Relaxed structures from a DFT study of the Σ29 (520)[001] symmetric tilt grain boundary in CsCl-type NiAl

They can include metastable forms and reference structures, such as a clean host or a free molecule. Learned potentials proposed many of the starting structures, and made any amorphous part.

One form of the boundary (48 Al and 48 Ni atoms), relaxed in r2SCAN:
96
Lattice="2.8638 0 0 0 15.4218 0 0 0 26.2922" pbc="T T T"
Ni 0 9.294 0.117
Al 1.432 4.731 0.477
Ni 0 0.212 0.771
Al 1.432 11.178 0.826
Ni 0 6.595 1.235
Al 1.432 2.038 1.644
Ni 0 13.037 1.648
Al 1.432 8.458 1.973
Ni 0 3.931 2.346
Al 1.432 14.852 2.591
Ni 0 10.352 2.67
Al 1.432 5.796 3.111
Al 1.432 12.203 3.472
Ni 0 1.211 3.574
Ni 0 7.63 3.879
Al 1.432 3.153 4.22
Ni 0 14.078 4.408
Al 1.432 9.511 4.513
Ni 0 5.02 4.908
Ni 0 11.298 5.272
Al 1.432 0.443 5.61
Al 1.432 7.117 5.894
Ni 0 2.394 5.98
Al 1.432 13.105 6.035
Ni 0 5.667 7.178
Al 1.432 10.32 7.186
Ni 0 14.609 7.369
Al 1.432 3.718 7.48
Ni 0 8.326 7.838
Ni 0 1.786 8.374
Al 1.432 12.805 8.553
Al 1.432 6.496 8.84
Al 1.432 0.002 9.245
Ni 0 10.905 9.173
Ni 0 4.513 9.483
Al 1.432 9.057 9.822
Al 1.432 2.65 10.199
Ni 0 13.64 10.289
Ni 0 7.236 10.7
Ni 0 0.837 11.075
Al 1.432 11.748 11.053
Al 1.432 5.325 11.372
Ni 0 9.863 11.736
Ni 0 3.441 12.074
Al 1.432 14.432 12.071
Al 1.432 8.016 12.529
Ni 0 12.582 12.932
Al 1.432 1.61 12.953
Ni 0 6.128 13.263
Al 1.432 10.69 13.623
Ni 0 15.21 13.917
Al 1.432 4.244 13.972
Ni 0 8.827 14.381
Ni 0 2.385 14.794
Al 1.432 13.384 14.79
Al 1.432 6.963 15.119
Ni 0 11.491 15.492
Al 1.432 0.57 15.738
Ni 0 5.07 15.817
Al 1.432 9.626 16.258
Al 1.432 3.219 16.619
Ni 0 14.211 16.72
Ni 0 7.792 17.025
Al 1.432 12.269 17.366
Ni 0 1.344 17.554
Al 1.432 5.911 17.659
Ni 0 10.402 18.055
Ni 0 4.124 18.418
Al 1.432 14.978 18.756
Al 1.432 8.305 19.04
Ni 0 13.028 19.126
Al 1.432 2.317 19.182
Al 1.432 5.102 20.332
Ni 0 9.755 20.324
Ni 0 0.813 20.515
Al 1.432 11.704 20.626
Ni 0 7.096 20.984
Ni 0 13.636 21.52
Al 1.432 2.617 21.699
Al 1.432 8.925 21.986
Ni 0 4.517 22.319
Al 1.432 15.42 22.391
Ni 0 10.908 22.629
Al 1.432 6.364 22.969
Al 1.432 12.772 23.345
Ni 0 1.781 23.435
Ni 0 8.186 23.846
Al 1.432 3.674 24.199
Ni 0 14.585 24.221
Al 1.432 10.097 24.518
Ni 0 5.559 24.882
Al 1.432 0.99 25.217
Ni 0 11.98 25.22
Al 1.432 7.406 25.675
Ni 0 2.84 26.078
Al 1.432 13.812 26.1

One form of the boundary (48 Al and 48 Ni atoms), relaxed in r2SCAN:
96
Lattice="2.8638 0 0 0 15.4218 0 0 0 26.2419" pbc="T T T"
Al 0.716 4.389 0.063
Ni 2.148 15.195 0.366
Al 0.716 10.734 0.814
Ni 2.148 6.25 0.938
Al 0.716 1.704 1.018
Ni 2.148 12.572 1.679
Al 0.716 8.071 1.812
Ni 2.148 3.544 1.865
Al 0.716 14.449 2.419
Al 0.716 5.391 2.707
Ni 2.148 9.917 2.664
Ni 2.148 0.931 2.755
Ni 2.148 7.182 3.625
Al 0.716 11.787 3.608
Al 0.716 2.665 3.687
Ni 2.148 4.548 4.406
Al 0.716 9.085 4.512
Ni 0.716 0.434 4.724
Al 2.148 13.994 5.143
Al 0.716 6.051 5.621
Ni 0.716 3.288 5.971
Ni 2.148 7.916 6.043
Ni 0.716 12.25 6.063
Al 2.148 1.417 6.424
Al 2.148 10.376 6.724
Ni 0.716 14.919 7.136
Al 2.148 4.196 7.57
Ni 0.716 8.726 7.842
Al 2.148 13.091 7.874
Ni 0.716 2.277 8.365
Al 2.148 6.827 8.374
Ni 0.716 11.264 8.636
Al 2.148 0.385 9.025
Ni 0.716 5.019 9.376
Al 2.148 9.447 9.576
Ni 0.716 13.916 9.717
Al 2.148 3.127 10.184
Ni 0.716 7.566 10.336
Al 2.148 12.067 10.513
Ni 0.716 1.263 10.928
Al 2.148 5.765 11.225
Ni 0.716 10.22 11.376
Al 2.148 14.782 11.609
Ni 0.716 3.929 12.05
Al 2.148 8.368 12.209
Ni 0.716 12.878 12.333
Al 2.148 2.081 12.839
Ni 0.716 6.53 13.093
Al 2.148 11.033 13.184
Ni 0.716 0.227 13.487
Al 2.148 4.687 13.935
Ni 0.716 9.172 14.058
Al 2.148 13.718 14.139
Ni 0.716 2.85 14.8
Al 2.148 7.351 14.933
Ni 0.716 11.878 14.986
Al 2.148 0.973 15.54
Ni 0.716 5.505 15.785
Al 2.148 10.031 15.828
Ni 0.716 14.491 15.876
Al 2.148 3.634 16.728
Ni 0.716 8.24 16.746
Al 2.148 12.757 16.808
Ni 0.716 10.874 17.527
Al 2.148 6.337 17.633
Ni 2.148 14.988 17.845
Al 0.716 1.427 18.264
Al 2.148 9.371 18.742
Ni 2.148 12.134 19.092
Ni 2.148 3.172 19.184
Ni 0.716 7.506 19.164
Al 0.716 14.005 19.545
Al 0.716 5.046 19.845
Ni 2.148 0.503 20.257
Al 0.716 11.225 20.691
Al 0.716 2.331 20.995
Ni 2.148 6.696 20.963
Al 0.716 8.594 21.495
Ni 2.148 13.145 21.486
Ni 2.148 4.158 21.757
Al 0.716 15.037 22.146
Ni 2.148 10.403 22.497
Al 0.716 5.975 22.697
Ni 2.148 1.506 22.838
Al 0.716 12.295 23.305
Ni 2.148 7.856 23.457
Al 0.716 3.355 23.634
Ni 2.148 14.159 24.049
Al 0.716 9.657 24.346
Ni 2.148 5.202 24.497
Al 0.716 0.64 24.729
Ni 2.148 11.493 25.171
Al 0.716 7.053 25.33
Ni 2.148 2.544 25.454
Al 0.716 13.341 25.96
Ni 2.148 8.892 26.214

One form of the boundary (92 Al and 92 Ni atoms), relaxed in r2SCAN:
184
Lattice="5.7275 0 0 0 15.4218 0 0 0 25.302" pbc="T T T"
Al 0.717 7.363 0.164
Al 3.577 7.366 0.17
Ni 2.145 2.811 0.588
Ni 5.012 2.813 0.586
Al 0.713 13.795 0.73
Al 3.581 13.796 0.719
Ni 2.15 9.323 0.823
Ni 5.009 9.316 0.819
Al 0.714 4.675 1.33
Al 3.58 4.669 1.328
Al 3.584 11.182 1.648
Ni 2.15 0.163 1.696
Ni 5.008 0.18 1.665
Al 0.712 11.181 1.659
Ni 2.153 6.57 2.001
Ni 5.005 6.578 1.999
Al 0.72 2.028 2.46
Al 3.574 2.03 2.461
Al 0.721 8.513 2.616
Al 3.574 8.536 2.645
Ni 2.166 12.969 2.606
Ni 4.987 12.989 2.634
Ni 2.145 3.909 3.225
Ni 5.013 3.898 3.228
Ni 5.013 10.314 3.442
Ni 2.147 10.339 3.457
Al 0.697 14.798 3.579
Al 3.595 14.785 3.595
Al 0.715 5.873 3.897
Al 3.58 5.857 3.894
Ni 2.149 1.234 4.328
Ni 5.01 1.251 4.303
Ni 2.15 7.791 4.345
Ni 5.009 7.79 4.339
Al 0.688 12.138 4.391
Al 3.613 12.003 4.479
Al 0.716 3.1 5.177
Al 3.579 3.101 5.179
Al 0.712 9.574 5.325
Ni 5.007 13.952 5.537
Ni 2.147 5.028 5.612
Ni 5.012 5.025 5.609
Ni 3.586 9.539 5.602
Al 2.151 13.942 5.88
Al 2.174 7.482 6.617
Al 4.985 7.482 6.614
Al 5.011 0.954 6.711
Al 2.146 1.096 6.799
Ni 0.706 12.057 6.794
Ni 3.592 12.11 6.841
Ni 0.713 5.727 7.485
Ni 3.584 5.703 7.498
Al 2.175 10.233 7.549
Al 4.987 10.214 7.558
Ni 0.708 14.668 7.732
Ni 3.591 14.656 7.733
Al 5.016 3.745 7.81
Al 2.145 3.759 7.832
Ni 0.719 8.355 8.424
Ni 3.577 8.37 8.408
Ni 0.698 1.873 8.631
Ni 3.598 1.87 8.625
Al 2.139 12.854 8.629
Al 5.024 12.868 8.61
Al 2.148 6.471 9.212
Al 5.012 6.476 9.214
Ni 0.713 11.004 9.429
Ni 3.584 11.023 9.457
Al 2.149 0.06 9.567
Al 5.012 0.062 9.587
Ni 0.713 4.477 9.802
Ni 3.583 4.476 9.814
Al 2.149 9.165 10.253
Al 5.012 9.16 10.254
Ni 0.717 13.681 10.479
Ni 3.581 13.679 10.481
Al 2.148 2.642 10.553
Al 5.012 2.643 10.561
Ni 0.719 7.259 11.027
Ni 3.577 7.26 11.023
Al 2.145 11.826 11.327
Al 5.016 11.826 11.326
Ni 0.719 0.845 11.468
Ni 3.578 0.846 11.465
Al 2.148 5.301 11.661
Al 5.012 5.305 11.666
Ni 0.717 9.955 12.123
Ni 3.58 9.954 12.121
Ni 0.715 3.437 12.409
Ni 3.582 3.434 12.42
Al 2.152 14.449 12.388
Al 5.009 14.452 12.391
Al 2.15 8.056 12.821
Al 5.01 8.059 12.815
Ni 0.715 12.609 13.237
Ni 3.582 12.611 13.239
Al 2.147 1.626 13.37
Al 5.015 1.627 13.381
Ni 0.719 6.106 13.47
Ni 3.577 6.099 13.474
Al 5.014 10.747 13.981
Al 2.147 10.753 13.979
Al 2.144 4.24 14.299
Al 5.016 4.241 14.31
Ni 0.72 15.242 14.316
Ni 3.578 15.259 14.347
Ni 0.722 8.843 14.65
Ni 3.574 8.852 14.652
Al 2.153 13.392 15.112
Al 5.008 13.394 15.111
Ni 0.741 2.433 15.285
Ni 3.562 2.452 15.257
Al 2.153 6.886 15.296
Al 5.007 6.909 15.267
Ni 0.714 11.524 15.879
Ni 3.583 11.513 15.876
Ni 0.714 5.107 16.093
Ni 3.58 5.083 16.108
Al 2.132 0.637 16.246
Al 5.031 0.624 16.23
Al 5.013 9.549 16.548
Al 2.148 9.564 16.545
Al 5.04 3.284 17.042
Ni 0.719 7.632 16.99
Ni 3.578 7.631 16.996
Ni 0.718 14.171 16.954
Ni 3.579 14.188 16.979
Al 2.114 3.419 17.13
Al 2.148 12.321 17.83
Al 5.012 12.322 17.828
Al 5.015 5.848 17.976
Ni 0.72 1.47 18.188
Ni 2.142 5.883 18.253
Ni 0.716 10.397 18.26
Ni 3.581 10.394 18.263
Al 3.577 1.48 18.531
Al 0.742 7.94 19.265
Al 3.553 7.94 19.268
Ni 5.022 3.364 19.445
Al 0.716 14.468 19.362
Ni 2.136 3.312 19.492
Al 3.581 14.326 19.45
Ni 2.144 9.718 20.149
Ni 5.015 9.694 20.136
Al 0.74 5.208 20.209
Al 3.553 5.188 20.2
Ni 2.137 0.766 20.384
Ni 5.019 0.754 20.383
Al 0.712 11.677 20.461
Al 3.583 11.663 20.483
Ni 2.15 7.052 21.059
Ni 5.009 7.067 21.075
Al 0.704 2.554 21.261
Al 3.588 2.568 21.281
Ni 5.029 13.549 21.282
Ni 2.129 13.552 21.276
Al 0.715 8.946 21.865
Al 3.58 8.951 21.863
Ni 2.143 4.398 22.108
Ni 5.014 4.418 22.08
Al 0.716 15.36 22.239
Al 3.578 15.362 22.218
Ni 2.144 10.945 22.465
Ni 5.014 10.945 22.453
Al 0.716 6.262 22.905
Al 3.579 6.257 22.904
Ni 2.147 1.743 23.133
Ni 5.011 1.741 23.13
Al 0.716 12.779 23.212
Al 3.579 12.78 23.204
Ni 2.15 8.162 23.674
Ni 5.008 8.162 23.678
Al 0.711 3.595 23.977
Al 3.583 3.596 23.978
Ni 2.15 14.576 24.116
Ni 5.008 14.577 24.119
Al 0.715 10.116 24.317
Al 3.58 10.12 24.312
Ni 2.148 5.467 24.772
Ni 5.01 5.467 24.774
Al 0.718 0.969 25.042
Al 3.576 0.973 25.039
Ni 2.146 11.988 25.071
Ni 5.013 11.985 25.06

One form of the boundary (48 Al and 48 Ni atoms), relaxed in r2SCAN:
96
Lattice="2.8638 0 0 0 15.4218 0 0 0 26.2641" pbc="T T T"
Al 0.716 4.234 0.334
Ni 2.148 15.244 0.34
Al 0.716 10.738 0.494
Ni 2.148 6.139 1.012
Al 0.716 1.64 1.311
Ni 2.148 12.637 1.263
Al 0.716 8.026 1.686
Al 0.716 14.466 2.16
Ni 2.148 3.417 2.282
Ni 2.148 9.893 2.366
Al 0.716 5.34 2.885
Al 0.716 11.785 3.046
Ni 2.148 0.862 3.175
Ni 2.148 7.212 3.597
Ni 2.148 13.593 3.902
Al 0.716 2.655 4.279
Al 0.716 9.129 4.298
Ni 2.148 4.605 4.717
Ni 2.148 11.04 4.807
Al 0.716 15.379 4.9
Al 0.716 6.37 5.616
Al 0.716 12.765 5.776
Ni 2.148 8.256 6.032
Ni 2.148 1.586 6.064
Al 2.148 4.05 7.094
Al 2.148 10.522 7.101
Ni 0.716 14.949 7.203
Ni 0.716 8.781 8.009
Ni 0.716 2.265 8.059
Al 2.148 13.193 8.092
Al 2.148 6.84 8.292
Al 2.148 0.46 8.885
Ni 0.716 11.37 8.941
Ni 0.716 4.938 9.005
Al 2.148 9.531 9.768
Al 2.148 3.096 9.872
Ni 0.716 14.047 9.856
Ni 0.716 7.577 10.346
Ni 0.716 1.243 10.732
Al 2.148 12.203 10.759
Al 2.148 5.715 10.977
Ni 0.716 10.382 11.616
Al 2.148 14.835 11.661
Ni 0.716 3.863 11.759
Al 2.148 8.444 12.251
Al 2.148 2.019 12.578
Ni 0.716 13.022 12.585
Ni 0.716 6.544 12.893
Ni 0.716 0.177 13.472
Al 2.148 11.188 13.466
Al 2.148 4.684 13.626
Ni 0.716 9.283 14.144
Ni 0.716 2.785 14.395
Al 2.148 13.782 14.443
Al 2.148 7.396 14.818
Al 2.148 0.955 15.292
Ni 0.716 12.005 15.414
Ni 0.716 5.529 15.498
Al 2.148 10.082 16.017
Al 2.148 3.637 16.178
Ni 0.716 14.56 16.307
Ni 0.716 8.209 16.729
Ni 0.716 1.829 17.034
Al 2.148 6.293 17.43
Al 2.148 12.767 17.411
Ni 0.716 10.817 17.849
Ni 0.716 4.382 17.94
Al 2.148 0.043 18.032
Al 2.148 9.052 18.748
Al 2.148 2.657 18.908
Ni 0.716 7.166 19.164
Ni 0.716 13.836 19.197
Al 0.716 4.9 20.233
Al 0.716 11.372 20.226
Ni 2.148 0.473 20.335
Ni 2.148 6.641 21.141
Al 0.716 2.229 21.224
Ni 2.148 13.157 21.191
Al 0.716 8.582 21.424
Al 0.716 14.962 22.018
Ni 2.148 4.052 22.073
Ni 2.148 10.484 22.137
Al 0.716 5.891 22.9
Ni 2.148 1.375 22.988
Al 0.716 12.326 23.004
Ni 2.148 7.845 23.478
Al 0.716 3.219 23.891
Ni 2.148 14.179 23.864
Al 0.716 9.707 24.109
Ni 2.148 5.04 24.748
Al 0.716 0.587 24.793
Ni 2.148 11.559 24.891
Al 0.716 6.978 25.383
Ni 2.148 2.4 25.717
Al 0.716 13.403 25.71
Ni 2.148 8.878 26.025

The cleaved cell (48 Al and 48 Ni atoms, net moment 0.5 μB), relaxed in r2SCAN:
96
Lattice="2.8638 0 0 0 15.4218 0 0 0 39.2923" pbc="T T F"
Al 1.433 2.347 6.434
Ni 0.001 7.085 6.676
Al 1.433 5.235 7.242
Ni 0.001 0.65 7.283
Ni 0.001 9.601 7.626
Al 1.433 14.175 7.841
Ni 0.001 3.399 8.111
Al 1.433 7.835 8.383
Ni 0.001 12.368 8.682
Al 1.433 1.481 9.046
Ni 0.001 5.933 9.228
Al 1.433 10.486 9.324
Ni 0.001 14.998 9.792
Al 1.433 4.104 10.036
Ni 0.001 8.596 10.248
Al 1.433 13.114 10.491
Ni 0.001 2.267 10.917
Al 1.433 6.739 11.056
Ni 0.001 11.22 11.251
Al 1.433 0.386 11.643
Ni 0.001 4.916 11.932
Al 1.433 9.371 12.06
Ni 0.001 13.911 12.375
Al 1.433 3.07 12.758
Ni 0.001 7.516 12.908
Al 1.433 12.033 13.101
Ni 0.001 1.196 13.53
Al 1.433 5.703 13.827
Ni 0.001 10.154 13.876
Al 1.433 14.746 14.235
Ni 0.001 3.852 14.64
Al 1.433 8.303 14.76
Ni 0.001 12.859 14.938
Al 1.433 1.993 15.414
Al 1.433 10.979 15.7
Ni 0.001 6.522 15.754
Ni 0.001 0.131 16.128
Al 1.433 4.632 16.502
Ni 0.001 9.104 16.566
Al 1.433 13.663 16.791
Ni 0.001 2.772 17.234
Ni 0.001 11.845 17.508
Al 1.433 7.32 17.716
Al 1.433 0.634 18.137
Ni 0.001 5.419 18.268
Al 1.433 10.01 18.25
Al 1.433 12.757 19.425
Ni 0.001 2.005 19.471
Ni 0.001 8.441 19.573
Al 1.433 3.962 19.688
Ni 0.001 14.761 20.052
Ni 0.001 5.821 20.692
Al 1.433 10.239 20.775
Al 1.433 1.15 21.107
Ni 0.001 12.159 21.393
Al 1.433 7.629 21.491
Ni 0.001 3.137 21.756
Al 1.433 14.015 22.041
Al 1.433 4.982 22.501
Ni 0.001 9.424 22.527
Ni 0.001 0.413 22.953
Al 1.433 11.328 23.258
Ni 0.001 6.807 23.355
Al 1.433 2.31 23.65
Ni 0.001 13.215 23.944
Al 1.433 8.628 24.31
Ni 0.001 4.174 24.376
Al 1.433 15.058 24.774
Ni 0.001 10.508 25.119
Al 1.433 6.013 25.229
Ni 0.001 1.497 25.552
Al 1.433 12.406 25.821
Ni 0.001 7.832 26.164
Al 1.433 3.371 26.288
Ni 0.001 14.266 26.609
Al 1.433 9.698 26.951
Ni 0.001 5.228 27.078
Al 1.433 0.698 27.446
Ni 0.001 11.604 27.655
Al 1.433 7.045 28.008
Ni 0.001 2.571 28.156
Al 1.433 13.489 28.473
Ni 0.001 8.876 28.807
Al 1.433 4.449 28.944
Ni 0.001 15.337 29.378
Al 1.433 10.79 29.511
Ni 0.001 6.339 29.921
Al 1.433 1.789 30.116
Ni 0.001 12.638 30.244
Ni 0.001 3.646 30.705
Al 1.433 8.172 30.772
Al 1.433 14.476 31.194
Ni 0.001 10.06 31.281
Al 1.433 5.309 31.592
Al 1.433 11.778 32.213
Ni 0.001 13.561 32.858

The cleaved cell (48 Al and 48 Ni atoms), relaxed in r2SCAN:
96
Lattice="2.8638 0 0 0 15.4218 0 0 0 39.2923" pbc="T T F"
Ni 0.001 13.467 6.968
Al 1.433 2.362 7.113
Ni 0.001 7.116 7.387
Al 1.433 11.578 7.489
Ni 0.001 0.623 7.9
Al 1.433 5.251 7.953
Ni 0.001 9.731 8.317
Al 1.433 14.223 8.691
Ni 0.001 3.389 8.797
Al 1.433 7.866 9.091
Ni 0.001 12.328 9.471
Al 1.433 1.474 9.726
Ni 0.001 5.956 9.926
Al 1.433 10.459 10.145
Ni 0.001 15.023 10.558
Al 1.433 4.111 10.726
Ni 0.001 8.59 10.96
Al 1.433 13.14 11.293
Ni 0.001 2.28 11.611
Al 1.433 6.73 11.771
Ni 0.001 11.233 12.026
Al 1.433 0.414 12.391
Ni 0.001 4.902 12.642
Al 1.433 9.366 12.801
Ni 0.001 13.946 13.159
Al 1.433 3.07 13.475
Ni 0.001 7.509 13.62
Al 1.433 12.05 13.867
Ni 0.001 1.213 14.277
Al 1.433 5.698 14.544
Ni 0.001 10.157 14.618
Al 1.433 14.771 15.001
Ni 0.001 3.852 15.368
Al 1.433 8.299 15.48
Ni 0.001 12.883 15.699
Al 1.433 2.005 16.161
Al 1.433 10.99 16.439
Ni 0.001 6.519 16.474
Ni 0.001 0.144 16.887
Al 1.433 4.641 17.237
Ni 0.001 9.116 17.278
Al 1.433 13.675 17.553
Ni 0.001 2.786 17.981
Ni 0.001 11.846 18.25
Al 1.433 7.328 18.423
Al 1.433 0.647 18.887
Ni 0.001 5.44 19.008
Al 1.433 10.002 18.976
Ni 0.001 2.009 20.22
Al 1.433 12.748 20.168
Ni 0.001 8.424 20.297
Al 1.433 3.963 20.418
Ni 0.001 14.757 20.781
Ni 0.001 5.805 21.442
Al 1.433 10.226 21.502
Al 1.433 1.141 21.852
Ni 0.001 12.15 22.131
Al 1.433 7.618 22.223
Ni 0.001 3.127 22.501
Al 1.433 14.01 22.775
Al 1.433 4.967 23.248
Ni 0.001 9.419 23.256
Ni 0.001 0.403 23.706
Al 1.433 11.322 23.985
Ni 0.001 6.798 24.094
Al 1.433 2.3 24.399
Ni 0.001 13.207 24.677
Al 1.433 8.618 25.032
Ni 0.001 4.16 25.126
Al 1.433 15.045 25.527
Ni 0.001 10.497 25.832
Al 1.433 5.999 25.965
Ni 0.001 1.485 26.305
Al 1.433 12.392 26.559
Ni 0.001 7.821 26.874
Al 1.433 3.362 27.043
Ni 0.001 14.242 27.355
Al 1.433 9.696 27.668
Ni 0.001 5.229 27.82
Al 1.433 0.681 28.199
Ni 0.001 11.588 28.388
Al 1.433 7.053 28.734
Ni 0.001 2.565 28.911
Al 1.433 13.455 29.23
Ni 0.001 8.886 29.505
Al 1.433 4.461 29.688
Ni 0.001 15.352 30.129
Al 1.433 10.803 30.249
Ni 0.001 6.38 30.655
Al 1.433 1.798 30.879
Ni 0.001 12.619 31.057
Ni 0.001 3.668 31.454
Al 1.433 8.243 31.5
Al 1.433 14.364 31.838
Ni 0.001 10.127 31.998
Al 1.433 5.348 32.324
